Relaxed point defects in GaAlNa2Se4 (I-42m)

Each is one defect in a periodic cell, named by the atoms that it adds and removes. Nearby atoms may have rearranged, and its site needn't be the most stable one. Unless it was free, the lattice is the bulk crystal's, which may come from another functional.

Se in place of one Na atom (Al6Ga6Na11Se25, charge +3), loosely relaxed in r2SCAN:
48
Lattice="-7.6295 -7.6295 0 -7.6295 7.6295 0 -3.8147 3.8147 -9.5413" pbc="T T T"
Se -12.309 0.885 -9.472
Na -15.495 3.979 -9.517
Al -7.912 7.621 -9.497
Se -13.774 -0.958 -8.1
Se -12.838 2.838 -8.025
Se -9.97 5.109 -7.953
Se -13.935 6.269 -7.995
Se -10.137 -2.558 -7.928
Se -8.901 1.22 -7.944
Se -5.144 2.575 -7.935
Se -9.035 8.936 -7.91
Al -11.388 -3.865 -6.369
Na -11.101 -0.181 -6.444
Na -11.447 7.579 -6.416
Ga -7.591 -0.104 -6.34
Ga -15.229 0.136 -6.339
Na -7.5 3.484 -6.264
Al -11.166 3.847 -6.3
Na -15.407 3.906 -6.224
Se -12.668 5.035 -4.892
Se -8.72 6.238 -4.855
Se -13.898 1.314 -4.754
Se -2.471 2.403 -4.786
Se -10.022 2.467 -4.767
Se -12.662 -2.567 -4.749
Se -8.917 -1.376 -4.73
Se -6.222 1.092 -4.71
Na -3.529 -0.173 -3.303
Na -11.509 0.131 -3.272
Ga -3.911 3.529 -3.306
Al -15.167 -0.059 -3.206
Al -7.675 -0.058 -3.195
Ga -11.421 3.752 -3.21
Na -7.575 3.868 -3.155
Na -7.481 -4.111 -3.005
Se -1.287 1.226 -1.689
Se -8.884 1.418 -1.719
Se -5.113 2.41 -1.569
Se -12.712 2.468 -1.63
Se -10.219 5.111 -1.601
Se -6.291 6.286 -1.555
Se -10.349 -2.414 -1.437
Se -6.58 -1.447 -1.441
Ga -7.564 0.344 -0.074
Ga -7.635 -7.589 -0.007
Na -3.744 -0.187 -0.022
Al -11.481 3.755 -0.029
Na -7.86 4.048 -0.02

Se in place of one Na atom (Al6Ga6Na11Se25, charge -1), relaxed in r2SCAN:
48
Lattice="-7.6295 -7.6295 0 -7.6295 7.6295 0 -3.8147 3.8147 -9.5413" pbc="T T T"
Al -15.022 -0.036 -9.528
Al -7.592 0.015 -9.471
Ga -11.464 3.86 -9.474
Na -11.303 7.533 -9.46
Na -7.754 3.82 -9.422
Ga -11.314 11.214 -9.352
Na -11.434 -0.038 -8.312
Se -16.469 1.258 -7.961
Se -8.847 1.336 -7.902
Se -12.77 2.581 -7.881
Se -10.158 5.11 -7.851
Se -13.966 6.311 -7.887
Se -10.11 -2.632 -7.836
Se -5.021 2.342 -7.791
Se -6.471 6.183 -7.738
Ga -7.61 -0.009 -6.287
Na -15.356 3.694 -6.337
Al -11.428 3.788 -6.299
Na -7.654 3.755 -6.268
Al -3.831 3.761 -6.254
Na -11.388 7.61 -6.282
Ga -7.693 7.607 -6.263
Se -5.248 5.058 -4.815
Se -8.821 -1.317 -4.663
Se -6.301 1.284 -4.694
Se -10.083 2.543 -4.722
Se -12.646 5.142 -4.73
Se -10.167 -5.034 -4.616
Se -14.06 1.323 -4.648
Se -8.995 6.369 -4.632
Na -11.455 -0.004 -3.868
Ga -11.537 -3.679 -3.123
Na -7.136 -3.559 -3.105
Al -7.582 0.025 -3.096
Na -3.878 0.128 -3.1
Ga -11.345 3.831 -3.111
Na -7.578 3.803 -3.102
Al -7.614 7.58 -3.107
Se -10.55 -2.014 -1.623
Se -8.851 1.382 -1.569
Se -6.296 6.29 -1.564
Se -6.261 -1.2 -1.489
Se -12.679 2.561 -1.53
Se -5.047 2.57 -1.495
Se -10.089 5.098 -1.483
Se -1.367 0.908 -1.354
Se -9.061 -4.234 -1.273
Na -11.451 0.276 -0.103

Se in place of one Na atom (Al6Ga6Na11Se25, charge -3), relaxed in r2SCAN:
48
Lattice="-7.6295 -7.6295 0 -7.6295 7.6295 0 -3.8147 3.8147 -9.5413" pbc="T T T"
Se -12.149 0.044 -9.518
Al -7.699 -0.001 -9.531
Ga -11.507 3.925 -9.493
Na -10.772 7.647 -9.54
Se -16.119 1.215 -8.099
Se -8.944 1.375 -8.003
Se -4.903 2.248 -8.002
Se -10.065 -2.759 -7.927
Se -10.242 5.246 -7.88
Se -14.051 6.35 -7.944
Se -12.849 2.809 -7.832
Se -6.608 5.702 -7.746
Na -11.625 -0.347 -6.896
Ga -7.674 0.08 -6.397
Al -3.785 3.63 -6.387
Ga -7.653 7.341 -6.427
Na -11.561 7.557 -6.354
Na -7.874 3.613 -6.33
Al -11.56 4.012 -6.301
Na -15.307 3.61 -6.229
Se -5.235 4.89 -4.936
Se -8.956 -1.142 -4.788
Se -13.957 1.039 -4.84
Se -6.351 1.355 -4.776
Se -10.25 2.621 -4.791
Se -9.09 6.296 -4.762
Se -10.073 -5.093 -4.71
Se -12.854 5.195 -4.663
Na -11.522 0.191 -3.409
Ga -11.47 -3.657 -3.206
Al -7.653 0.105 -3.174
Na -7.738 3.897 -3.179
Al -7.661 7.47 -3.238
Na -3.807 0.162 -3.134
Ga -11.507 3.859 -3.134
Na -7.796 -3.522 -2.619
Se -10.414 -1.977 -1.922
Se -1.291 1.067 -1.696
Se -6.331 6.208 -1.676
Se -6.3 -1.055 -1.569
Se -8.834 1.512 -1.622
Se -12.737 2.494 -1.59
Se -10.222 5.117 -1.542
Se -4.656 2.561 -1.447
Ga -7.591 7.536 -0.06
Al -10.64 -3.812 -0.029
Na -3.797 -0.098 -0.012
Na -11.443 0.048 -0.024

Se in place of one Na atom (Al6Ga6Na11Se25, charge -2, atomic moments summing to 0.6 μB), loosely relaxed in r2SCAN:
48
Lattice="-7.6295 -7.6295 0 -7.6295 7.6295 0 -3.8147 3.8147 -9.5413" pbc="T T T"
Al -14.608 -0.001 -9.533
Na -10.872 7.66 -9.532
Se -12.192 0.043 -9.449
Se -16.179 1.236 -8.059
Se -8.937 1.346 -8.009
Se -4.912 2.26 -7.969
Se -12.806 2.733 -8.011
Se -14.041 6.318 -7.982
Se -10.057 -2.752 -7.894
Se -10.236 5.21 -7.886
Se -6.648 5.741 -7.744
Na -11.559 -0.402 -6.781
Ga -7.665 0.035 -6.413
Al -11.536 3.892 -6.366
Ga -7.674 7.382 -6.381
Na -11.626 7.482 -6.359
Na -7.791 3.568 -6.331
Al -3.774 3.629 -6.349
Na -15.294 3.624 -6.223
Se -5.219 4.921 -4.916
Se -8.947 -1.162 -4.779
Se -13.944 1.086 -4.839
Se -6.315 1.315 -4.818
Se -10.208 2.588 -4.815
Se -12.883 5.089 -4.773
Se -10.051 -5.075 -4.668
Se -9.101 6.364 -4.699
Na -11.507 0.18 -3.384
Ga -11.461 -3.657 -3.194
Al -7.631 0.113 -3.208
Ga -11.509 3.846 -3.187
Na -7.744 3.963 -3.19
Al -7.651 7.57 -3.202
Na -3.802 0.201 -3.145
Na -7.753 -3.511 -2.626
Se -10.414 -2.002 -1.855
Se -8.813 1.542 -1.672
Se -6.341 6.252 -1.669
Se -6.275 -1.075 -1.616
Se -1.264 1.158 -1.576
Se -12.732 2.497 -1.612
Se -10.243 5.137 -1.587
Se -4.717 2.571 -1.457
Al -3.872 -3.816 -0.017
Na -3.825 -0.107 -0.002
Na -11.471 0.076 -0.028
Ga -7.64 0.163 -0.036
Ga -7.569 7.517 -0.003

Se in place of one Ga atom (Al6Ga5Na12Se25, charge +3), loosely relaxed in r2SCAN:
48
Lattice="-7.6295 -7.6295 0 -7.6295 7.6295 0 -3.8147 3.8147 -9.5413" pbc="T T T"
Al -15.267 0.032 -9.507
Na -11.458 0.237 -9.534
Na -15.054 3.836 -9.52
Se -8.822 1.46 -8.104
Se -13.909 -1.32 -8.016
Se -12.727 2.502 -7.993
Se -10.208 5.102 -7.982
Se -13.907 6.405 -7.984
Se -16.556 1.317 -7.936
Se -4.878 2.709 -7.933
Se -9.726 -2.375 -7.075
Ga -7.589 0.164 -6.512
Na -11.634 0.156 -6.354
Na -15.04 3.507 -6.358
Al -11.455 3.785 -6.389
Na -7.717 3.901 -6.427
Na -11.359 7.437 -6.377
Ga -7.62 7.582 -6.417
Al -11.362 -3.795 -6.043
Se -9.156 -1.103 -5.099
Se -8.916 6.213 -4.872
Se -13.966 1.208 -4.759
Se -6.278 1.268 -4.825
Se -10.193 2.463 -4.811
Se -12.813 5.036 -4.818
Se -5.178 5.081 -4.649
Se -2.539 2.345 -4.47
Na -7.778 3.633 -3.26
Al -7.703 7.529 -3.334
Na -7.524 -3.836 -3.164
Na -3.819 -0.351 -3.242
Na -11.516 0.053 -3.19
Ga -11.488 3.744 -3.207
Al -7.389 0.046 -3.136
Ga -3.9 3.798 -3.034
Se -1.466 1.261 -1.862
Se -8.951 1.178 -1.77
Se -10.091 5.025 -1.666
Se -10.187 -2.498 -1.563
Se -6.262 -1.333 -1.606
Se -12.766 2.494 -1.511
Se -5.228 2.582 -1.475
Se -6.478 6.397 -1.507
Na -3.99 0.159 -0.061
Al -11.399 3.841 -0.052
Se -7.619 -7.378 -0.046
Ga -7.646 -0.009 -0.048
Na -7.653 3.713 -0.022

Se in place of one Ga atom (Al6Ga5Na12Se25, charge +2, atomic moments summing to 0.7 μB), relaxed in r2SCAN:
48
Lattice="-7.6295 -7.6295 0 -7.6295 7.6295 0 -3.8147 3.8147 -9.5413" pbc="T T T"
Se -11.442 -3.657 -9.463
Al -15.265 0.01 -9.494
Na -15.074 3.869 -9.539
Se -13.931 -1.321 -7.974
Se -8.871 1.35 -8.049
Se -12.722 2.509 -7.985
Se -10.166 5.082 -7.977
Se -13.914 6.353 -8.003
Se -16.563 1.309 -7.935
Se -5.02 2.592 -7.841
Se -10.033 -2.44 -7.543
Ga -7.609 0.031 -6.454
Na -15.12 3.672 -6.352
Al -11.437 3.782 -6.393
Na -7.733 3.874 -6.388
Na -11.34 7.474 -6.373
Ga -7.621 7.604 -6.383
Na -11.526 0.102 -6.349
Al -11.423 -3.791 -6.106
Se -8.928 -1.299 -4.906
Se -13.948 1.248 -4.763
Se -6.303 1.283 -4.846
Se -10.166 2.479 -4.8
Se -12.744 5.073 -4.832
Se -8.905 6.272 -4.796
Se -2.514 2.447 -4.587
Se -5.158 5.123 -4.642
Al -7.597 -0.011 -3.254
Al -7.658 7.598 -3.273
Na -7.561 -3.743 -3.205
Na -3.904 -0.192 -3.232
Na -11.366 0.039 -3.206
Na -7.738 3.643 -3.246
Ga -11.458 3.785 -3.204
Ga -3.852 3.816 -3.062
Se -1.4 1.317 -1.795
Se -6.33 -1.305 -1.665
Se -8.933 1.259 -1.71
Se -12.749 2.502 -1.556
Se -10.118 5.08 -1.623
Se -10.18 -2.496 -1.532
Se -5.161 2.55 -1.507
Se -6.423 6.382 -1.501
Ga -7.64 -0.003 -0.061
Na -7.594 -3.604 -0.014
Na -3.984 0.068 -0.036
Na -7.644 3.67 -0.026
Al -11.413 3.816 -0.044

Se in place of one Al atom (Al5Ga6Na12Se25, charge +2, atomic moments summing to 0.7 μB), loosely relaxed in r2SCAN:
48
Lattice="-7.6295 -7.6295 0 -7.6295 7.6295 0 -3.8147 3.8147 -9.5413" pbc="T T T"
Al -15.3 0.044 -9.539
Na -11.567 0.197 -9.52
Na -15.139 3.779 -9.513
Ga -11.463 3.841 -9.5
Na -7.816 3.928 -9.531
Na -11.407 7.509 -9.517
Al -7.637 -0.013 -9.418
Se -5.185 2.514 -8.274
Se -10.176 -2.478 -8.219
Se -13.956 -1.296 -8.047
Se -16.597 1.339 -7.955
Se -8.951 1.306 -7.9
Se -12.732 2.543 -7.888
Se -10.165 5.109 -7.889
Se -13.977 6.314 -7.856
Se -3.711 3.69 -6.513
Ga -15.239 -0.013 -6.44
Ga -7.651 0.009 -6.296
Na -11.405 0.124 -6.337
Na -15.107 3.787 -6.312
Al -11.437 3.817 -6.295
Na -7.749 3.772 -6.345
Na -11.428 7.481 -6.323
Se -12.633 -2.619 -4.977
Se -8.867 6.27 -4.85
Se -13.897 1.242 -4.845
Se -8.948 -1.287 -4.721
Se -6.332 1.301 -4.735
Se -10.152 2.546 -4.664
Se -12.74 5.117 -4.709
Se -10.026 -5.231 -4.514
Al -7.602 7.602 -3.343
Ga -11.434 -3.814 -3.119
Na -7.527 -3.712 -3.133
Na -3.919 -0.097 -3.143
Al -7.634 0.009 -3.144
Na -11.362 0.138 -3.115
Na -7.733 3.74 -3.119
Ga -11.467 3.836 -3.093
Se -1.345 1.344 -1.891
Se -13.938 -1.319 -1.777
Se -10.2 -2.461 -1.57
Se -8.931 1.315 -1.578
Se -5.161 2.576 -1.575
Se -6.345 -1.28 -1.544
Se -12.757 2.521 -1.439
Se -10.141 5.116 -1.406
Ga -7.637 7.631 -0.29

Na in place of one Se atom (Al6Ga6Na13Se23, charge +1), relaxed in r2SCAN:
48
Lattice="-7.6295 -7.6295 0 -7.6295 7.6295 0 -3.8147 3.8147 -9.5413" pbc="T T T"
Ga -11.357 -3.747 -9.246
Se -9.061 1.124 -7.997
Se -16.491 1.35 -7.99
Se -5.3 2.324 -7.987
Se -12.683 2.566 -7.961
Se -10.111 5.148 -7.953
Se -14.135 6.194 -7.958
Se -13.921 -1.239 -7.943
Na -9.49 -1.869 -7.832
Al -3.992 3.647 -6.527
Na -7.664 3.842 -6.352
Al -11.393 3.859 -6.368
Ga -15.264 0.022 -6.326
Ga -7.625 0.025 -6.336
Na -11.709 0.326 -6.253
Na -14.949 3.543 -6.273
Na -11.444 7.603 -6.347
Se -12.72 -2.496 -4.951
Se -2.575 2.511 -4.931
Se -8.949 -1.322 -4.797
Se -10.15 2.527 -4.781
Se -12.741 5.108 -4.816
Se -13.998 1.277 -4.656
Se -6.356 1.273 -4.741
Se -8.904 6.355 -4.708
Ga -3.838 3.813 -3.305
Na -7.66 -3.883 -3.164
Na -11.489 -0.011 -3.166
Al -7.649 -0.041 -3.189
Na -3.768 0.011 -3.181
Ga -11.472 3.807 -3.19
Na -7.617 3.846 -3.178
Al -7.636 7.599 -3.04
Se -10.152 -2.556 -1.682
Se -6.328 -1.303 -1.602
Se -8.92 1.298 -1.637
Se -12.755 2.485 -1.566
Se -5.08 2.538 -1.636
Se -10.162 5.091 -1.601
Se -13.936 -1.279 -1.469
Se -1.264 1.261 -1.47
Na -7.859 -3.588 -0.097
Na -11.163 -0.228 -0.116
Al -11.438 3.804 -0.05
Al -11.423 -3.811 -0.041
Na -3.727 0.034 -0.037
Ga -7.576 0.057 -0.032
Na -7.575 3.879 -0.032

Na in place of one Se atom (Al6Ga6Na13Se23, charge +3), relaxed in r2SCAN:
48
Lattice="-7.6295 -7.6295 0 -7.6295 7.6295 0 -3.8147 3.8147 -9.5413" pbc="T T T"
Se -13.831 -1.224 -7.961
Se -9.07 1.165 -8.046
Se -16.46 1.421 -7.992
Se -12.641 2.611 -7.99
Se -10.078 5.176 -8.007
Se -14.103 6.188 -7.985
Se -5.233 2.389 -7.929
Na -10.445 -2.82 -6.784
Ga -7.707 -0.043 -6.482
Ga -15.171 0.087 -6.393
Al -11.351 3.907 -6.402
Na -7.826 4.054 -6.412
Na -11.184 7.453 -6.43
Na -11.573 0.483 -6.339
Na -14.794 3.646 -6.348
Al -4.75 2.884 -5.655
Se -6.389 1.281 -4.883
Se -8.902 -1.255 -4.77
Se -2.599 2.451 -4.797
Se -10.052 2.623 -4.81
Se -5.154 5.058 -4.827
Se -12.651 5.214 -4.844
Se -8.84 6.403 -4.811
Se -13.899 1.352 -4.739
Na -7.387 -3.652 -3.205
Al -15.196 0.045 -3.229
Na -3.705 0.006 -3.2
Na -11.282 0.24 -3.206
Ga -11.395 3.887 -3.247
Na -7.601 3.938 -3.201
Ga -11.394 -3.753 -3.137
Al -7.615 0.005 -3.142
Se -1.35 1.268 -1.661
Se -8.863 1.374 -1.661
Se -12.686 2.554 -1.673
Se -10.077 -2.472 -1.624
Se -6.265 -1.247 -1.631
Se -5.04 2.578 -1.559
Se -6.334 6.302 -1.616
Se -10.101 5.126 -1.503
Ga -8.272 6.993 -0.475
Na -7.743 -3.625 -0.088
Na -11.21 -0.11 -0.094
Ga -7.563 0.078 -0.056
Na -7.493 3.661 -0.058
Al -11.358 -3.753 0.001
Na -3.959 0.097 -0.04
Al -11.461 3.772 -0.024

Na in place of one Se atom (Al6Ga6Na13Se23, charge -1), loosely relaxed in r2SCAN:
48
Lattice="-7.6295 -7.6295 0 -7.6295 7.6295 0 -3.8147 3.8147 -9.5413" pbc="T T T"
Ga -11.417 3.873 -9.529
Ga -11.368 -3.259 -9.419
Se -13.887 -1.258 -7.966
Se -9.007 1.181 -7.96
Se -16.506 1.298 -7.982
Na -9.406 -1.807 -7.921
Se -12.715 2.543 -7.929
Se -5.05 2.587 -7.941
Se -10.127 5.113 -7.916
Se -14.068 6.265 -7.948
Al -11.062 -3.757 -6.501
Na -7.292 3.783 -6.352
Ga -7.633 7.587 -6.357
Na -11.511 7.816 -6.389
Ga -7.617 0.013 -6.295
Na -11.683 0.192 -6.256
Na -15.232 3.536 -6.284
Al -11.403 3.826 -6.345
Se -12.662 -2.554 -4.846
Se -8.93 -1.342 -4.75
Se -10.186 2.467 -4.76
Se -12.762 5.081 -4.807
Se -8.858 6.206 -4.809
Se -14.029 1.26 -4.72
Se -6.365 1.27 -4.693
Se -2.607 2.315 -4.709
Na -7.866 -4.032 -3.204
Na -11.651 -0.229 -3.192
Na -3.895 -0.101 -3.203
Ga -3.885 3.705 -3.239
Ga -11.49 3.77 -3.183
Na -7.479 3.933 -3.176
Al -7.684 -0.043 -3.143
Al -7.712 7.555 -3.135
Se -1.566 1.211 -1.834
Se -10.168 -2.606 -1.633
Se -6.362 -1.311 -1.562
Se -13.948 -1.203 -1.578
Se -8.974 1.264 -1.595
Se -10.155 5.08 -1.608
Se -12.799 2.531 -1.536
Se -5.205 2.547 -1.525
Na -7.839 -3.706 -0.118
Na -11.241 -0.26 -0.107
Na -3.527 -0.004 -0.017
Al -11.424 3.839 -0.035
Al -3.818 3.78 -0.016
Na -7.585 4.26 -0.028

Na in place of one Se atom (Al6Ga6Na13Se23, charge -3), relaxed in r2SCAN:
48
Lattice="-7.6295 -7.6295 0 -7.6295 7.6295 0 -3.8147 3.8147 -9.5413" pbc="T T T"
Al -15.158 -0.09 -9.452
Na -11.353 8.003 -9.525
Ga -11.308 -3.248 -9.362
Se -14.499 5.616 -8.477
Se -8.911 1.155 -8.044
Se -10.287 5.215 -7.987
Se -13.767 -1.289 -7.88
Se -16.469 1.236 -7.909
Se -12.706 2.525 -7.949
Se -4.982 2.511 -7.939
Na -9.455 -1.668 -7.565
Al -11.016 -3.827 -6.47
Ga -6.833 -0.04 -6.48
Al -11.475 3.898 -6.399
Na -15.216 3.641 -6.345
Na -7.147 3.671 -6.286
Ga -7.559 7.542 -6.316
Na -11.368 7.812 -6.286
Na -11.621 0.318 -6.232
Se -12.785 5.23 -4.889
Se -12.566 -2.527 -4.832
Se -8.807 -1.304 -4.78
Se -10.276 2.53 -4.818
Se -8.838 6.176 -4.816
Se -14.057 1.266 -4.697
Se -2.592 2.303 -4.62
Se -6.366 1.675 -4.359
Al -7.659 0.083 -3.261
Ga -11.634 3.822 -3.259
Na -7.99 -3.864 -3.219
Na -11.358 -0.358 -3.215
Ga -3.935 3.682 -3.165
Na -4.127 0.165 -3.099
Na -7.752 3.854 -3.106
Al -7.744 7.544 -3.115
Se -1.629 1.088 -1.759
Se -13.125 2.654 -1.757
Se -9.096 1.225 -1.741
Se -10.129 -2.655 -1.55
Se -13.969 -1.273 -1.623
Se -6.373 -1.184 -1.6
Se -10.228 4.921 -1.601
Se -5.167 2.576 -1.371
Na -7.592 -3.441 -0.087
Na -11.599 -0.488 -0.147
Ga -7.747 0.123 -0.076
Al -11.617 3.605 -0.124
Na -3.613 -0.412 0

Na in place of one Se atom (Al6Ga6Na13Se23, charge +2, atomic moments summing to 0.5 μB), relaxed in r2SCAN:
48
Lattice="-7.6295 -7.6295 0 -7.6295 7.6295 0 -3.8147 3.8147 -9.5413" pbc="T T T"
Al -15.2 0.049 -9.518
Se -9.08 1.129 -8.04
Se -16.473 1.414 -7.964
Se -5.133 2.458 -8.044
Se -12.659 2.588 -8.002
Se -10.111 5.154 -7.963
Se -14.152 6.175 -7.984
Se -13.873 -1.234 -7.929
Na -9.62 -2.006 -7.708
Ga -15.237 0.041 -6.352
Ga -7.651 0.019 -6.426
Al -11.394 3.858 -6.379
Na -7.829 3.999 -6.381
Na -11.31 7.413 -6.381
Na -11.699 0.372 -6.291
Na -14.888 3.536 -6.312
Al -4.587 3.02 -5.836
Se -6.337 1.331 -4.882
Se -8.908 -1.26 -4.787
Se -10.128 2.539 -4.798
Se -12.742 5.122 -4.829
Se -5.156 5.054 -4.799
Se -8.898 6.35 -4.77
Se -13.967 1.287 -4.697
Se -2.618 2.385 -4.723
Na -7.573 -3.826 -3.186
Na -3.739 -0.054 -3.174
Al -7.615 0.009 -3.179
Na -11.418 0.081 -3.183
Ga -11.455 3.82 -3.208
Na -7.659 3.911 -3.182
Ga -3.819 3.819 -3.13
Al -7.63 7.604 -3.139
Se -8.875 1.359 -1.667
Se -10.111 -2.508 -1.625
Se -13.924 -1.305 -1.592
Se -6.282 -1.251 -1.64
Se -1.306 1.284 -1.608
Se -12.76 2.483 -1.609
Se -10.166 5.089 -1.59
Se -5.082 2.56 -1.509
Na -7.81 -3.571 -0.12
Na -11.166 -0.174 -0.128
Ga -7.559 0.086 -0.058
Na -3.731 0.1 -0.053
Al -11.463 3.779 -0.077
Na -7.489 3.891 -0.054
Ga -15.194 0.055 -0.004

Na in place of one Se atom (Al6Ga6Na13Se23, charge -2, atomic moments summing to 0.4 μB), relaxed in r2SCAN:
48
Lattice="-7.6295 -7.6295 0 -7.6295 7.6295 0 -3.8147 3.8147 -9.5413" pbc="T T T"
Al -15.152 -0.058 -9.46
Na -11.331 7.887 -9.525
Ga -11.248 -3.416 -9.356
Se -14.525 5.609 -8.461
Se -8.944 1.134 -8.027
Se -12.685 2.539 -7.963
Se -10.255 5.219 -7.999
Se -13.804 -1.285 -7.876
Se -16.456 1.289 -7.913
Se -5.052 2.428 -7.941
Na -9.501 -1.738 -7.527
Ga -6.836 -0.025 -6.48
Al -3.697 3.679 -6.397
Al -11.458 3.912 -6.405
Ga -15.196 -0.055 -6.309
Na -11.602 0.389 -6.278
Na -15.037 3.639 -6.34
Na -7.375 3.642 -6.282
Na -11.332 7.694 -6.28
Se -12.606 -2.503 -4.853
Se -12.766 5.244 -4.889
Se -8.815 -1.33 -4.788
Se -10.261 2.56 -4.806
Se -8.86 6.23 -4.788
Se -14.022 1.263 -4.69
Se -2.576 2.356 -4.669
Se -6.383 1.692 -4.365
Na -11.3 -0.292 -3.26
Al -7.661 0.08 -3.277
Na -7.914 -3.838 -3.219
Ga -3.911 3.728 -3.161
Ga -11.623 3.849 -3.242
Na -4.077 0.194 -3.102
Na -7.846 3.818 -3.098
Al -7.707 7.559 -3.104
Se -13.105 2.647 -1.758
Se -1.508 1.125 -1.659
Se -9.089 1.232 -1.743
Se -10.111 -2.633 -1.57
Se -6.358 -1.171 -1.62
Se -10.241 4.949 -1.57
Se -6.332 6.321 -1.612
Se -5.129 2.578 -1.4
Na -11.531 -0.466 -0.205
Na -7.577 -3.422 -0.116
Ga -7.726 0.124 -0.09
Al -11.631 3.604 -0.106
Na -3.721 -0.354 -0.012

Ga in place of one Se atom (Al6Ga7Na12Se23, charge +1), loosely relaxed in r2SCAN:
48
Lattice="-7.6295 -7.6295 0 -7.6295 7.6295 0 -3.8147 3.8147 -9.5413" pbc="T T T"
Al -15.195 0.096 -9.522
Se -13.87 -1.197 -7.957
Se -8.974 1.266 -8.034
Se -16.476 1.456 -7.969
Se -12.667 2.582 -7.993
Se -4.963 2.584 -8.008
Se -10.113 5.155 -7.95
Se -14.029 6.283 -7.999
Ga -10.331 -3.5 -7.341
Ga -7.706 -0.043 -6.456
Ga -15.226 0.069 -6.379
Na -11.547 0.216 -6.352
Na -14.919 3.749 -6.365
Al -11.389 3.84 -6.384
Na -7.834 3.906 -6.408
Na -11.429 7.383 -6.429
Al -4.63 2.931 -5.74
Se -6.377 1.287 -4.876
Se -8.895 6.341 -4.852
Se -8.917 -1.286 -4.776
Se -13.956 1.324 -4.766
Se -10.135 2.521 -4.791
Se -12.725 5.118 -4.829
Se -5.213 4.988 -4.744
Se -2.688 2.259 -4.554
Na -7.69 -3.872 -3.214
Na -3.793 -0.181 -3.178
Na -11.501 0 -3.19
Al -7.648 -0.008 -3.171
Ga -11.443 3.819 -3.208
Na -7.642 3.917 -3.176
Al -7.646 7.616 -3.231
Ga -3.852 3.82 -3.068
Se -1.36 1.339 -1.784
Se -13.901 -1.215 -1.705
Se -8.899 1.349 -1.662
Se -10.106 -2.475 -1.607
Se -6.294 -1.24 -1.627
Se -12.759 2.536 -1.6
Se -10.145 5.099 -1.597
Se -5.141 2.612 -1.433
Ga -7.245 -7.056 -0.216
Na -7.653 -3.608 -0.078
Na -11.266 0.012 -0.097
Na -7.501 4.145 -0.058
Ga -7.57 0.099 -0.045
Na -3.528 0.152 -0.043
Al -11.451 3.813 -0.046

Ga in place of one Se atom (Al6Ga7Na12Se23, charge +3), loosely relaxed in r2SCAN:
48
Lattice="-7.6295 -7.6295 0 -7.6295 7.6295 0 -3.8147 3.8147 -9.5413" pbc="T T T"
Ga -11.323 -3.681 -9.526
Al -15.238 0.018 -9.5
Ga -9.465 -1.826 -8.73
Se -9.22 0.905 -8.119
Se -5.042 2.576 -8.06
Se -14.439 6.011 -8.081
Se -12.703 2.529 -7.968
Se -10.151 5.128 -7.953
Se -13.935 -1.277 -7.905
Se -16.507 1.363 -7.935
Ga -7.787 -0.109 -6.404
Al -11.434 3.811 -6.396
Ga -15.235 0.04 -6.312
Na -11.716 0.008 -6.272
Na -15.224 3.517 -6.268
Na -7.857 4.138 -6.292
Na -11.142 7.424 -6.289
Al -4.598 3.025 -5.801
Se -6.357 1.251 -4.999
Se -12.74 5.14 -4.863
Se -10.083 2.562 -4.818
Se -8.956 -1.305 -4.721
Se -13.915 1.32 -4.734
Se -2.642 2.368 -4.676
Se -5.23 5.019 -4.727
Se -8.871 6.393 -4.66
Ga -11.321 3.963 -3.306
Na -7.458 -3.705 -3.151
Al -7.613 0.01 -3.181
Na -11.305 0.179 -3.158
Na -3.789 0.017 -3.14
Al -15.173 0.063 -3.121
Ga -3.843 3.804 -3.103
Na -7.589 3.861 -3.15
Se -8.86 1.362 -1.654
Se -12.706 2.533 -1.715
Se -8.816 -6.231 -1.554
Se -10.146 -2.53 -1.61
Se -6.293 -1.259 -1.626
Se -10.092 5.181 -1.595
Se -13.824 -1.173 -1.516
Se -5.118 2.537 -1.5
Al -11.406 3.854 -0.189
Na -8.003 -3.57 -0.075
Na -11.143 -0.356 -0.078
Ga -7.606 0.035 -0.033
Na -3.725 0.229 -0.015
Na -7.384 3.936 -0.019

Ga in place of one Se atom (Al6Ga7Na12Se23, charge -1), relaxed in r2SCAN:
48
Lattice="-7.6295 -7.6295 0 -7.6295 7.6295 0 -3.8147 3.8147 -9.5413" pbc="T T T"
Al -7.811 0.066 -9.528
Ga -11.47 3.983 -9.532
Se -13.849 -1.341 -7.974
Se -16.421 1.288 -8.015
Se -8.804 1.622 -7.96
Se -4.902 2.45 -7.972
Ga -10.291 -1.954 -7.879
Se -12.738 2.624 -7.948
Se -10.291 5.317 -7.912
Se -14.476 6.153 -7.94
Al -11.133 -3.891 -6.423
Na -11.456 0.362 -6.364
Na -7.235 3.734 -6.414
Ga -7.567 7.56 -6.393
Na -11.58 7.7 -6.369
Ga -7.827 0.073 -6.333
Na -15.312 3.687 -6.296
Al -11.478 3.933 -6.348
Se -13.945 1.219 -4.767
Se -6.379 1.25 -4.756
Se -10.207 2.592 -4.79
Se -5.025 4.966 -4.842
Se -12.843 5.145 -4.787
Se -8.837 6.206 -4.845
Se -9.036 -1.217 -4.677
Se -2.478 2.315 -4.707
Na -11.567 -0.255 -3.293
Na -7.57 3.786 -3.255
Na -3.804 -0.103 -3.163
Ga -3.798 3.692 -3.215
Ga -11.54 3.824 -3.181
Al -7.625 7.501 -3.213
Na -7.756 -4.093 -3.115
Al -7.683 0.026 -3.142
Se -13.875 -1.376 -1.707
Se -1.344 1.132 -1.739
Se -10.081 -2.619 -1.625
Se -8.993 1.367 -1.623
Se -12.9 2.617 -1.586
Se -10.205 5.051 -1.558
Se -6.344 -1.175 -1.531
Se -5.064 2.47 -1.54
Na -11.367 -0.165 -0.114
Na -7.506 4.039 -0.065
Al -11.348 -3.882 -0.022
Na -7.582 -3.485 -0.005
Na -3.46 -0.034 -0.026
Ga -14.959 0.19 -0.013
